Relaxed surfaces of Dy4BrS3 (P63/mmc)

Miller indices refer to the conventional cell with roughly a = 3.9 Å, c = 27.0 Å. A slab's termination, or an adsorbate's site, needn't be the most stable one. Unless it was free, the lattice is the bulk crystal's, which may come from another functional.

A (0001) slab (2 Br, 8 Dy and 6 S atoms), relaxed in r2SCAN with the first 10 atoms held:
16
Lattice="3.8544 0 0 -1.9272 3.338 0 0 0 40.5014" pbc="T T F"
Dy 1.927 1.113 12.798
S 0 0 14.498
Dy 0 2.225 16.199
S 1.927 1.113 17.714
Dy 0 0 19.175
Br 0 2.225 21.327
Dy 0 0 23.479
S 1.927 1.113 24.94
Dy 0 2.225 26.454
S 0 0 28.155
Br 1.927 1.113 7.929
Dy 0 0 9.791
S 0 2.225 11.271
Dy 1.927 1.113 29.847
S 0 2.225 31.38
Dy 0 0 32.93

A (10-11) slab (8 Br, 32 Dy and 24 S atoms), relaxed in r2SCAN with the first 41 atoms held:
64
Lattice="3.8544 0 0 1.9272 27.5168 0 0 0 32.459" pbc="T T F"
S 3.854 2.112 12.202
Dy 1.927 10.923 12.158
Dy 3.854 21.66 12.349
S 1.927 15.803 12.754
S 3.854 26.302 12.916
S 3.854 9.284 13.078
Dy 1.927 3.427 13.483
S 1.927 22.975 13.631
Dy 3.854 14.164 13.675
Dy 1.927 7.7 14.006
Dy 3.854 0.338 14.227
Br 3.854 19.254 14.297
S 1.927 12.341 14.573
Br 3.854 5.428 14.849
Dy 3.854 24.344 14.919
Dy 1.927 16.983 15.14
S 1.927 1.707 15.515
Dy 3.854 10.518 15.471
Dy 1.927 21.255 15.662
S 3.854 15.398 16.067
S 1.927 25.897 16.229
S 1.927 8.879 16.392
Dy 3.854 3.022 16.797
S 3.854 22.57 16.944
Dy 1.927 13.759 16.988
Dy 3.854 7.295 17.319
Dy 3.854 27.45 17.54
Br 1.927 18.849 17.61
S 3.854 11.936 17.886
Br 1.927 5.023 18.162
Dy 1.927 23.939 18.232
Dy 3.854 16.578 18.453
S 3.854 1.302 18.828
Dy 1.927 10.113 18.784
Dy 3.854 20.851 18.976
S 1.927 14.993 19.381
S 3.854 25.492 19.543
S 3.854 8.475 19.705
Dy 1.927 2.617 20.11
Dy 3.854 13.354 20.301
S 1.927 22.165 20.257
Br 3.854 20.039 7.963
Dy 1.927 17.843 8.915
S 3.854 15.981 9.228
Dy 1.927 21.882 9.459
S 3.854 23.581 10.211
Dy 1.927 14.527 10.469
S 3.854 12.629 11.127
Br 1.927 19.611 11.173
Dy 3.854 17.358 11.709
Dy 1.927 24.74 11.712
Dy 1.927 6.856 20.759
Dy 1.927 27.021 20.925
S 1.927 11.64 21.326
Br 3.854 4.508 21.389
Dy 3.854 23.694 21.43
Dy 3.854 9.74 21.997
S 1.927 0.948 22.12
S 1.927 24.971 22.94
S 1.927 8.3 23.231
Dy 3.854 2.091 23.576
Dy 3.854 6.432 23.561
Dy 3.854 26.671 24.017
Br 1.927 4.287 24.649

A (20-23) slab (14 Br, 56 Dy and 42 S atoms), relaxed in r2SCAN with the first 70 atoms held:
112
Lattice="3.8544 0 0 1.9272 55.5375 0 0 0 31.642" pbc="T T F"
S 3.854 22.901 12.311
S 3.854 12.229 12.617
Dy 1.927 30.864 12.64
S 3.854 36.735 12.585
S 1.927 43.261 12.65
Dy 3.854 49.132 12.595
Br 1.927 19.146 12.754
S 3.854 1.558 12.923
Dy 3.854 27.736 13.198
Dy 1.927 10.356 13.405
Dy 1.927 35.098 13.416
S 3.854 53.732 13.438
Dy 3.854 16.829 13.46
Dy 3.854 41.571 13.471
Dy 1.927 24.19 13.679
S 1.927 50.368 13.953
Br 3.854 32.78 14.122
S 3.854 8.665 14.226
Dy 3.854 21.063 14.237
Dy 1.927 2.794 14.281
S 1.927 15.191 14.292
S 1.927 39.697 14.259
Br 3.854 46.614 14.396
S 1.927 29.026 14.565
Dy 1.927 55.204 14.839
Dy 3.854 37.824 15.047
Dy 1.927 7.028 15.057
Dy 3.854 13.501 15.113
S 3.854 25.662 15.08
Dy 1.927 44.297 15.102
Dy 3.854 51.658 15.32
S 1.927 22.299 15.594
Br 3.854 4.71 15.764
S 1.927 11.627 15.901
Dy 3.854 30.262 15.923
S 1.927 36.133 15.868
S 3.854 42.659 15.933
Dy 1.927 48.53 15.878
Br 3.854 18.544 16.037
S 1.927 0.956 16.207
Dy 1.927 27.134 16.481
Dy 3.854 9.754 16.688
Dy 1.927 16.227 16.744
Dy 3.854 34.496 16.699
S 1.927 53.13 16.721
Dy 1.927 40.969 16.754
Dy 3.854 23.588 16.962
S 3.854 49.767 17.236
Br 1.927 32.178 17.405
S 1.927 8.063 17.51
Dy 1.927 20.461 17.52
S 3.854 39.095 17.542
Dy 3.854 2.192 17.565
S 3.854 14.59 17.575
Br 1.927 46.012 17.679
S 3.854 28.424 17.848
Dy 3.854 54.602 18.122
Dy 3.854 6.426 18.341
Dy 1.927 37.222 18.33
Dy 1.927 12.899 18.396
S 1.927 25.06 18.363
Dy 3.854 43.695 18.385
Dy 1.927 51.056 18.604
S 3.854 21.697 18.878
Br 1.927 4.108 19.047
S 3.854 11.025 19.184
Dy 1.927 29.66 19.206
S 3.854 35.531 19.151
S 1.927 42.057 19.216
S 3.854 0.354 19.49
Dy 3.854 22.057 8.077
Br 3.854 47.751 8.109
S 1.927 23.723 8.944
Dy 1.927 45.517 8.939
S 3.854 43.643 9.138
Br 3.854 19.432 9.515
Dy 1.927 49.493 9.686
Dy 1.927 28.177 10.081
Dy 1.927 42.133 10.302
Dy 3.854 24.877 10.431
Dy 1.927 17.363 10.556
S 3.854 51.107 10.561
S 3.854 15.555 10.832
Dy 1.927 21.61 10.838
S 3.854 40.214 10.885
S 3.854 29.737 11.151
Br 1.927 47.162 11.289
Dy 1.927 0.129 11.69
Dy 3.854 44.873 11.702
S 1.927 26.241 11.892
Dy 1.927 38.527 11.933
Dy 1.927 14.069 11.964
Dy 1.927 52.283 12.055
Dy 1.927 9.164 19.842
S 3.854 52.374 19.838
Dy 3.854 26.501 19.879
Dy 3.854 40.275 19.858
Dy 1.927 33.918 20.099
Dy 1.927 23.175 20.191
Br 3.854 31.632 20.506
Dy 1.927 1.803 20.557
S 1.927 38.582 20.918
S 3.854 7.649 20.984
Dy 1.927 5.819 21.264
S 1.927 27.75 21.265
S 3.854 24.347 21.543
Dy 3.854 36.665 21.503
Br 3.854 3.576 22.137
Dy 3.854 29.331 22.14
S 1.927 35.154 22.661
Dy 3.854 33.282 22.86
Br 1.927 31.065 23.73

A (10-18) slab (10 Br, 40 Dy and 30 S atoms), relaxed in r2SCAN with the first 32 atoms held:
80
Lattice="3.8544 0 0 0 38.1987 0 0 0 29.0385" pbc="T T F"
Dy 0 11.52 12.444
S 1.927 22.607 12.391
Dy 0 30.619 12.444
Br 0 8.425 12.53
S 1.927 32.441 12.669
Dy 1.927 19.969 12.924
Dy 0 34.302 12.932
S 1.927 17.197 13.326
S 1.927 36.296 13.326
Dy 0 0.091 13.719
Dy 1.927 14.425 13.728
S 1.927 1.952 13.983
Br 0 25.969 14.121
Dy 0 3.775 14.208
Dy 0 22.874 14.208
S 1.927 11.786 14.26
Dy 1.927 9.186 14.83
S 0 20.274 14.778
Dy 1.927 28.285 14.83
Br 1.927 6.091 14.917
S 0 30.108 15.056
Dy 0 17.635 15.31
Dy 1.927 31.969 15.319
S 0 14.863 15.713
S 0 33.963 15.713
Dy 0 12.091 16.115
Dy 1.927 35.957 16.106
S 0 37.818 16.369
Br 1.927 23.635 16.508
Dy 1.927 1.441 16.595
S 0 9.453 16.647
Dy 1.927 20.54 16.595
Dy 0 16.341 7.765
Dy 1.927 19.236 9.012
S 1.927 16.636 9.564
Dy 1.927 13.988 9.891
S 0 25.001 10.07
Dy 1.927 32.95 10.117
S 0 34.882 10.124
Br 1.927 11.081 10.241
Dy 0 22.356 10.551
S 0 0.46 10.81
Dy 1.927 36.691 10.756
S 0 19.58 10.969
S 0 4.243 11.305
Dy 1.927 2.359 11.412
Dy 0 16.877 11.354
S 0 14.147 11.82
Dy 1.927 25.2 11.792
Br 1.927 28.356 11.884
Dy 1.927 5.909 12.115
Br 0 3.696 17.159
Dy 0 6.815 17.211
S 1.927 17.938 17.173
Dy 0 25.761 17.432
S 1.927 27.697 17.422
Dy 1.927 15.272 17.707
Dy 0 29.614 17.756
S 1.927 31.573 18.026
S 1.927 12.513 18.076
Dy 0 33.513 18.518
Dy 1.927 9.707 18.707
S 1.927 35.4 18.699
S 1.927 7.009 18.9
Br 0 21.333 18.856
Dy 0 18.182 19.005
Dy 0 37.217 19.094
Dy 1.927 23.731 19.389
Br 1.927 1.17 19.507
S 0 15.585 19.549
Dy 1.927 27.303 20.024
Dy 0 12.865 20.059
S 0 25.411 20.253
S 0 10.284 20.444
S 0 29.195 20.609
Dy 1.927 31.153 20.618
Br 1.927 18.565 21.183
S 0 32.942 21.31
Dy 1.927 34.875 21.269
Dy 1.927 15.593 21.383

A (10-13) slab (8 Br, 32 Dy and 24 S atoms), relaxed in r2SCAN with the first 39 atoms held:
64
Lattice="3.8544 0 0 1.9272 29.0915 0 0 0 31.0954" pbc="T T F"
Br 1.927 17.318 12.153
Dy 1.927 4.985 12.371
S 3.854 21.093 12.351
S 1.927 24.495 12.414
Dy 3.854 14.915 12.456
S 3.854 27.897 12.476
Br 3.854 2.581 12.675
S 1.927 13.16 12.998
Dy 3.854 11.355 13.521
Dy 3.854 18.956 13.938
Dy 1.927 22.133 13.918
S 1.927 9.375 13.981
Dy 3.854 25.709 14.044
Dy 1.927 28.886 14.023
Dy 3.854 7.395 14.44
S 1.927 5.59 14.963
Br 3.854 16.169 15.287
Dy 3.854 3.836 15.505
S 1.927 19.944 15.485
S 3.854 23.346 15.548
Dy 1.927 13.766 15.59
S 1.927 26.748 15.61
Br 1.927 1.432 15.809
S 3.854 12.011 16.132
Dy 1.927 10.206 16.655
S 3.854 8.226 17.115
Dy 1.927 17.807 17.072
Dy 3.854 20.984 17.052
Dy 1.927 24.56 17.178
Dy 3.854 27.737 17.157
Dy 1.927 6.246 17.574
S 3.854 4.441 18.097
Br 1.927 15.02 18.421
Dy 1.927 2.687 18.639
S 3.854 18.795 18.62
Dy 3.854 12.617 18.724
S 1.927 22.197 18.682
S 3.854 25.599 18.744
Br 3.854 0.283 18.943
Dy 3.854 20.927 8.029
Br 3.854 18.098 9.001
S 1.927 22.438 9.143
S 3.854 14.052 9.679
Dy 1.927 15.887 9.697
Dy 1.927 12.387 10.519
Dy 1.927 20.058 10.683
S 3.854 10.411 10.764
Dy 3.854 23.336 10.79
Dy 1.927 26.712 11.009
Dy 1.927 8.564 11.486
S 3.854 6.671 11.629
S 1.927 10.933 19.466
Dy 3.854 9.041 19.608
Dy 1.927 20.027 20.161
S 1.927 7.198 20.33
Dy 3.854 23.356 20.411
Dy 1.927 26.673 20.382
Dy 3.854 5.227 20.572
Dy 3.854 1.733 21.394
S 1.927 3.565 21.412
S 3.854 20.949 21.687
S 1.927 24.36 21.975
Br 3.854 28.661 22.127
Dy 3.854 25.866 23.065

A (10-12) slab (8 Br, 32 Dy and 24 S atoms), relaxed in r2SCAN:
64
Lattice="3.8544 0 0 0 28.1177 0 0 0 30.4719" pbc="T T F"
Br 0 19.284 7.793
S 0 15.184 8.74
Dy 1.927 17.07 8.652
Dy 0 24.235 8.987
Dy 1.927 21.265 9.176
Dy 1.927 13.624 9.823
S 0 1.209 10.073
S 0 11.683 10.281
S 1.927 25.716 10.304
S 0 22.282 10.717
Br 1.927 18.711 11.034
Dy 1.927 9.942 11.215
Dy 0 16.306 11.376
Dy 1.927 2.201 11.486
S 0 8.048 11.498
Dy 0 27.15 11.719
Dy 1.927 23.545 12.081
S 1.927 14.59 12.257
Dy 1.927 6.445 12.444
Dy 0 20.429 12.575
Dy 0 12.773 12.933
Br 0 4.06 13.121
S 1.927 0.221 13.221
S 0 24.924 13.591
S 1.927 10.917 13.691
S 1.927 21.562 14.002
Dy 0 8.945 14.199
Br 0 17.785 14.163
Dy 0 1.428 14.637
Dy 1.927 15.438 14.758
S 1.927 7.219 14.992
Dy 1.927 26.351 15.031
Dy 0 22.751 15.441
S 0 13.766 15.479
Dy 0 5.547 15.714
Dy 1.927 19.557 15.835
Br 1.927 3.2 16.309
Dy 1.927 12.04 16.273
S 0 27.541 16.47
S 0 10.068 16.781
S 1.927 24.178 16.881
S 0 20.763 17.251
Br 1.927 16.924 17.351
Dy 1.927 8.212 17.539
Dy 1.927 0.556 17.897
Dy 0 14.539 18.028
S 0 6.395 18.215
Dy 0 25.557 18.391
Dy 1.927 21.953 18.753
S 1.927 12.936 18.974
Dy 0 18.784 18.986
Dy 1.927 4.678 19.096
Dy 0 11.042 19.257
Br 0 2.274 19.438
S 1.927 26.82 19.755
S 1.927 9.302 20.191
S 0 23.386 20.168
S 1.927 19.776 20.399
Dy 0 7.361 20.649
Dy 0 27.837 21.296
Dy 1.927 24.868 21.485
S 1.927 5.801 21.732
Dy 0 3.914 21.82
Br 1.927 1.701 22.679

A (20-23) slab (14 Br, 56 Dy and 42 S atoms), relaxed in r2SCAN with the first 71 atoms held:
112
Lattice="3.8544 0 0 1.9272 55.5375 0 0 0 31.4829" pbc="T T F"
S 1.927 50.368 12.152
S 3.854 8.665 12.426
Dy 3.854 21.063 12.436
Dy 1.927 2.794 12.48
S 1.927 15.191 12.491
S 1.927 39.697 12.458
Br 3.854 46.614 12.595
S 1.927 29.026 12.764
Dy 1.927 55.204 13.038
Dy 3.854 37.824 13.246
Dy 1.927 7.028 13.257
Dy 3.854 13.501 13.312
S 3.854 25.662 13.279
Dy 1.927 44.297 13.301
Dy 3.854 51.658 13.52
S 1.927 22.299 13.794
Br 3.854 4.71 13.963
S 1.927 11.627 14.1
Dy 3.854 30.262 14.122
S 1.927 36.133 14.067
S 3.854 42.659 14.132
Dy 1.927 48.53 14.077
Br 3.854 18.544 14.237
S 1.927 0.956 14.406
Dy 1.927 27.134 14.68
Dy 3.854 9.754 14.888
Dy 1.927 16.227 14.943
Dy 3.854 34.496 14.898
S 1.927 53.13 14.921
Dy 1.927 40.969 14.954
Dy 3.854 23.588 15.161
S 3.854 49.767 15.435
Br 1.927 32.178 15.605
S 1.927 8.063 15.709
Dy 1.927 20.461 15.719
S 3.854 39.095 15.741
Dy 3.854 2.192 15.764
S 3.854 14.59 15.774
Br 1.927 46.012 15.878
S 3.854 28.424 16.048
Dy 3.854 54.602 16.322
Dy 3.854 6.426 16.54
Dy 1.927 37.222 16.529
Dy 1.927 12.899 16.595
S 1.927 25.06 16.562
Dy 3.854 43.695 16.585
Dy 1.927 51.056 16.803
S 3.854 21.697 17.077
Br 1.927 4.108 17.246
S 3.854 11.025 17.383
Dy 1.927 29.66 17.405
S 3.854 35.531 17.351
S 1.927 42.057 17.416
Dy 3.854 47.929 17.361
Br 1.927 17.943 17.52
S 3.854 0.354 17.689
Dy 3.854 26.533 17.963
Dy 1.927 9.152 18.171
Dy 3.854 15.625 18.226
Dy 1.927 33.894 18.182
Dy 3.854 40.367 18.237
S 3.854 52.528 18.204
Dy 1.927 22.986 18.444
S 1.927 49.165 18.719
Br 3.854 31.576 18.888
Dy 1.927 1.59 19.047
S 3.854 7.461 18.992
Dy 3.854 19.859 19.002
S 1.927 38.493 19.025
S 1.927 13.988 19.057
S 1.927 27.822 19.331
Br 3.854 19.669 7.804
Dy 3.854 24.751 8.743
Dy 1.928 17.468 8.763
S 3.855 15.586 8.979
Dy 1.927 21.785 9.025
Br 1.927 47.105 9.448
S 1.927 26.378 9.924
Dy 1.927 14.082 10.126
Dy 1.928 52.235 10.344
Dy 3.854 44.903 10.375
S 3.854 22.855 10.534
S 3.854 12.158 10.727
S 1.927 43.073 10.653
Dy 3.855 49.243 10.657
Br 1.927 19.255 11.041
S 3.854 1.694 11.169
Dy 3.854 16.873 11.538
Dy 3.854 27.575 11.508
S 3.855 53.737 11.627
Dy 1.927 10.462 11.774
Dy 1.927 24.22 11.814
Dy 3.854 41.564 11.791
Dy 1.927 54.022 19.5
Dy 3.854 12.191 19.711
Dy 3.854 36.626 19.694
S 3.854 24.466 19.846
Dy 1.927 5.841 19.936
Br 3.854 3.568 20.342
S 1.927 20.965 20.312
S 1.927 10.501 20.762
Dy 3.855 28.978 20.79
S 1.927 35.117 20.825
Dy 1.927 25.966 21.141
Dy 3.854 33.288 21.109
S 3.854 55.089 21.065
Dy 3.854 8.581 21.349
Dy 3.854 1.203 21.927
Br 1.927 31.101 22.046
S 1.927 7.062 22.502
Dy 3.854 5.191 22.701
Br 1.927 2.952 23.529

A (20-21) slab (14 Br, 56 Dy and 42 S atoms), relaxed in r2SCAN with the first 69 atoms held:
112
Lattice="3.8544 0 0 1.9272 54.7291 0 0 0 31.7213" pbc="T T F"
Dy 3.854 22.188 12.244
Dy 1.927 42.252 12.355
S 3.854 26.856 12.529
Dy 1.927 11.459 12.703
Br 1.927 47.371 12.668
Dy 3.854 31.523 12.814
S 1.927 16.366 13.003
Dy 1.927 52.489 12.98
Dy 3.854 35.82 13.077
S 3.854 2.667 13.28
S 1.927 23.578 13.443
S 3.854 40.487 13.362
Dy 3.854 45.154 13.647
S 3.854 9.879 13.721
Dy 1.927 28.485 13.743
Dy 3.854 49.451 13.91
Dy 3.854 14.786 14.021
Br 1.927 33.603 14.056
S 3.854 54.118 14.195
Br 3.854 19.904 14.334
Dy 1.927 38.722 14.369
Dy 1.927 4.057 14.48
Dy 3.854 25.022 14.646
Dy 1.927 8.353 14.743
S 1.927 43.629 14.669
S 3.854 29.929 14.946
S 1.927 13.021 15.028
S 1.927 50.841 15.109
Dy 1.927 17.688 15.313
Dy 3.854 1.019 15.409
S 3.854 37.142 15.387
Dy 1.927 21.985 15.575
Br 3.854 6.137 15.722
Dy 3.854 42.049 15.687
S 1.927 26.652 15.861
Dy 3.854 11.255 16.035
Br 3.854 47.167 15.999
Dy 1.927 31.319 16.146
S 3.854 16.162 16.334
Dy 3.854 52.285 16.312
Dy 1.927 35.616 16.408
S 1.927 2.463 16.612
S 1.927 40.283 16.694
S 3.854 23.375 16.775
Dy 1.927 44.951 16.979
S 1.927 9.675 17.053
Dy 3.854 28.282 17.075
Dy 1.927 49.247 17.241
Dy 1.927 14.582 17.353
Br 3.854 33.4 17.388
S 1.927 53.915 17.527
Br 1.927 19.701 17.665
Dy 3.854 38.518 17.7
Dy 3.854 3.853 17.812
Dy 1.927 24.819 17.978
S 3.854 43.425 18
Dy 3.854 8.15 18.074
S 1.927 29.726 18.278
S 3.854 12.817 18.359
S 3.854 50.637 18.441
Dy 3.854 17.485 18.645
Dy 1.927 0.815 18.741
S 1.927 36.938 18.719
Dy 3.854 21.781 18.907
Dy 1.927 41.845 19.019
Br 1.927 5.933 19.054
S 3.854 26.448 19.192
Dy 1.927 11.052 19.366
Dy 3.854 31.116 19.478
Br 3.854 20.245 7.814
Dy 3.854 25.396 8.124
Dy 1.927 22.5 8.753
Dy 1.927 18.176 9.032
S 1.927 27.15 9.105
S 3.854 16.335 9.472
Br 3.854 47.49 9.464
Dy 3.854 52.656 9.798
S 3.854 23.729 10.134
Dy 1.927 49.756 10.413
Dy 3.854 28.54 10.515
Dy 1.927 45.427 10.643
Dy 1.927 14.972 10.787
S 1.927 54.404 10.796
Br 1.927 20.221 11.084
S 3.854 43.654 11.132
Dy 1.927 25.243 11.242
S 1.927 30.224 11.445
S 3.854 13.119 11.58
S 3.854 51.005 11.808
Dy 3.854 17.92 11.859
S 1.927 37.208 12.074
Dy 1.927 1.069 12.214
S 1.927 16.019 19.838
Dy 3.854 35.454 19.877
S 3.854 2.06 20.12
S 1.927 23.038 20.076
S 3.854 40.195 20.16
S 3.854 9.429 20.344
Dy 1.927 28.087 20.302
Br 1.927 33.23 20.531
Dy 3.854 14.231 20.567
Dy 1.927 3.758 20.828
Dy 1.927 38.336 20.933
Dy 1.927 8.017 21.552
S 3.854 29.331 21.729
S 1.927 12.662 21.761
Br 3.854 5.654 22.256
S 3.854 36.97 22.268
Dy 1.927 31.068 22.381
Dy 3.854 10.817 22.548
Dy 1.927 35.13 22.69
Br 3.854 32.989 23.772

A (1 0 -1 14) slab (14 Br, 56 Dy and 42 S atoms), relaxed in r2SCAN with the first 67 atoms held:
112
Lattice="3.8544 0 0 0 54.1288 0 0 0 30.8871" pbc="T T F"
S 0 8.318 11.912
Dy 0 11.003 12.097
Br 1.927 27.795 12.162
S 0 13.783 12.442
S 1.927 40.847 12.442
S 0 47.273 12.411
S 0 34.421 12.474
Br 1.927 53.899 12.723
Dy 0 16.562 12.788
S 0 19.248 12.973
Dy 0 21.906 13.111
Dy 1.927 48.97 13.111
Dy 1.927 36.146 13.22
Dy 0 42.666 13.349
Dy 1.927 2.777 13.458
Dy 0 29.842 13.458
S 1.927 5.436 13.596
Dy 1.927 8.121 13.781
Br 0 24.913 13.846
S 1.927 10.901 14.127
S 0 37.965 14.127
S 1.927 44.391 14.096
S 1.927 31.539 14.158
Br 0 51.017 14.407
Dy 1.927 13.68 14.472
S 1.927 16.366 14.657
Dy 1.927 19.024 14.795
Dy 0 46.088 14.795
Dy 0 33.264 14.904
Dy 1.927 39.784 15.034
Dy 1.927 26.96 15.143
Dy 0 54.024 15.143
S 0 2.554 15.281
Dy 0 5.239 15.466
Br 1.927 22.031 15.53
S 0 8.019 15.811
S 0 28.658 15.842
S 1.927 35.083 15.811
S 0 41.509 15.78
Br 1.927 48.135 16.092
Dy 0 10.798 16.157
S 0 13.484 16.341
Dy 0 16.142 16.48
Dy 1.927 43.207 16.48
Dy 1.927 30.383 16.589
Dy 0 36.902 16.718
Dy 0 24.078 16.827
Dy 1.927 51.142 16.827
S 1.927 53.801 16.965
Dy 1.927 2.358 17.15
Br 0 19.149 17.215
S 1.927 5.137 17.496
S 1.927 25.776 17.527
S 0 32.201 17.496
S 1.927 38.627 17.464
Dy 1.927 7.916 17.841
Br 0 45.253 17.776
S 1.927 10.602 18.026
Dy 1.927 13.26 18.164
Dy 0 40.325 18.164
Dy 0 27.501 18.273
Dy 1.927 34.02 18.402
Dy 1.927 21.196 18.511
Dy 0 48.261 18.511
S 0 50.919 18.65
Dy 0 53.604 18.834
Br 1.927 16.268 18.899
Br 0 8.923 7.873
Dy 0 11.809 8.467
Dy 1.927 38.54 8.513
Br 1.927 33.756 9.006
S 0 40.41 8.978
Br 1.927 5.776 9.555
Dy 0 35.679 10.013
Dy 1.927 8.649 10.063
Dy 1.927 41.957 10.077
S 1.927 11.31 10.241
Dy 1.927 14.049 10.467
Br 0 30.827 10.713
S 0 43.85 10.664
S 1.927 16.723 10.765
S 1.927 37.336 10.845
Br 0 2.811 11.278
Dy 1.927 19.402 11.272
S 1.927 22.083 11.352
Dy 0 39.097 11.508
Dy 0 5.662 11.745
Dy 1.927 32.711 11.751
Dy 1.927 45.533 11.777
S 1.927 29.312 19.111
S 0 2.238 19.163
S 0 35.756 19.178
Dy 0 4.988 19.482
S 0 22.758 19.47
S 0 7.72 19.738
Dy 0 10.46 19.917
Dy 1.927 24.597 19.854
Dy 1.927 37.508 19.945
Dy 0 31.064 20.08
S 1.927 48.098 20.272
Dy 1.927 50.786 20.354
S 1.927 32.85 20.76
S 0 26.321 20.935
S 1.927 53.477 20.864
Dy 1.927 2.037 21.146
S 1.927 4.761 21.271
Dy 1.927 28.226 21.497
Dy 0 34.53 21.624
Dy 1.927 7.417 21.672
S 0 29.782 22.615
Dy 0 4.656 23.093
Dy 1.927 31.675 23.094

A (1 0 -1 16) slab (14 Br, 56 Dy and 42 S atoms), relaxed in r2SCAN with the first 62 atoms held:
112
Lattice="3.8544 0 0 0 59.9872 0 0 0 29.7462" pbc="T T F"
S 1.927 12.636 12.163
Dy 1.927 25.167 12.23
Dy 1.927 55.161 12.23
Dy 0 1.481 12.346
Dy 0 38.968 12.334
Br 1.927 50.218 12.34
S 1.927 27.813 12.517
S 0 41.639 12.67
Dy 1.927 7.983 12.841
Br 0 19.234 12.847
Dy 1.927 30.484 12.852
Dy 0 14.291 12.957
Dy 0 44.285 12.957
S 0 56.816 13.023
S 1.927 3.246 13.353
S 1.927 33.24 13.353
S 0 9.664 13.683
Dy 0 22.195 13.75
Dy 0 52.189 13.75
Dy 1.927 35.996 13.854
Br 0 47.246 13.86
Dy 1.927 58.497 13.865
S 0 24.841 14.037
S 1.927 38.667 14.19
Dy 0 5.011 14.361
Br 1.927 16.262 14.366
Dy 0 27.512 14.372
Dy 1.927 11.319 14.477
Dy 1.927 41.313 14.477
S 1.927 53.844 14.543
S 0 0.274 14.873
S 0 30.268 14.873
S 1.927 6.692 15.203
Dy 1.927 19.223 15.269
Dy 1.927 49.217 15.269
Dy 0 33.024 15.374
Br 1.927 44.274 15.38
Dy 0 55.525 15.385
S 1.927 21.869 15.557
S 0 35.695 15.709
Dy 1.927 2.039 15.881
Br 0 13.29 15.886
Dy 1.927 24.54 15.892
Dy 0 8.347 15.997
Dy 0 38.341 15.997
S 0 50.872 16.063
S 1.927 27.296 16.393
S 1.927 57.29 16.393
S 0 3.72 16.723
Dy 0 16.251 16.789
Dy 0 46.245 16.789
Dy 1.927 30.052 16.894
Br 0 41.302 16.9
Dy 1.927 52.553 16.905
S 0 18.898 17.076
S 1.927 32.723 17.229
Br 1.927 10.318 17.406
Dy 0 21.569 17.412
Dy 0 59.055 17.401
Dy 1.927 5.376 17.517
Dy 1.927 35.369 17.517
S 1.927 47.901 17.583
Dy 0 4.183 7.796
Dy 0 34.157 7.78
Br 0 59.348 7.995
S 1.927 6.015 8.38
Br 1.927 28.482 8.474
Dy 1.927 1.271 9.047
Dy 1.927 31.333 9.035
Br 1.927 56.29 9.537
Dy 0 7.472 9.599
S 1.927 33.941 9.593
Dy 1.927 36.623 9.884
Br 0 25.354 10.048
S 0 2.837 10.055
S 1.927 9.337 10.235
S 1.927 39.262 10.312
Dy 0 28.178 10.693
Dy 0 58.127 10.681
Dy 1.927 4.566 10.833
S 0 30.867 10.941
Dy 1.927 41.896 10.973
Br 0 53.328 11.09
S 1.927 44.571 11.214
Dy 0 10.94 11.437
Dy 0 33.561 11.377
S 1.927 59.835 11.408
Br 1.927 22.35 11.581
S 0 6.237 11.918
S 0 36.26 11.852
S 0 54.319 17.842
S 0 24.305 17.893
S 1.927 0.758 18.273
Dy 0 49.607 18.304
Dy 0 27.025 18.365
S 1.927 15.989 18.535
Dy 1.927 18.67 18.781
S 0 29.73 18.765
Dy 1.927 56.015 18.907
Dy 0 2.468 19.133
Dy 0 32.446 19.119
S 1.927 21.323 19.431
S 1.927 51.233 19.514
S 0 57.759 19.691
Dy 1.927 23.99 19.859
S 1.927 26.706 20.144
Dy 0 53.108 20.167
Dy 1.927 29.35 20.668
Dy 1.927 59.388 20.651
S 1.927 54.599 21.367
Dy 0 26.479 21.954
Dy 0 56.458 21.958
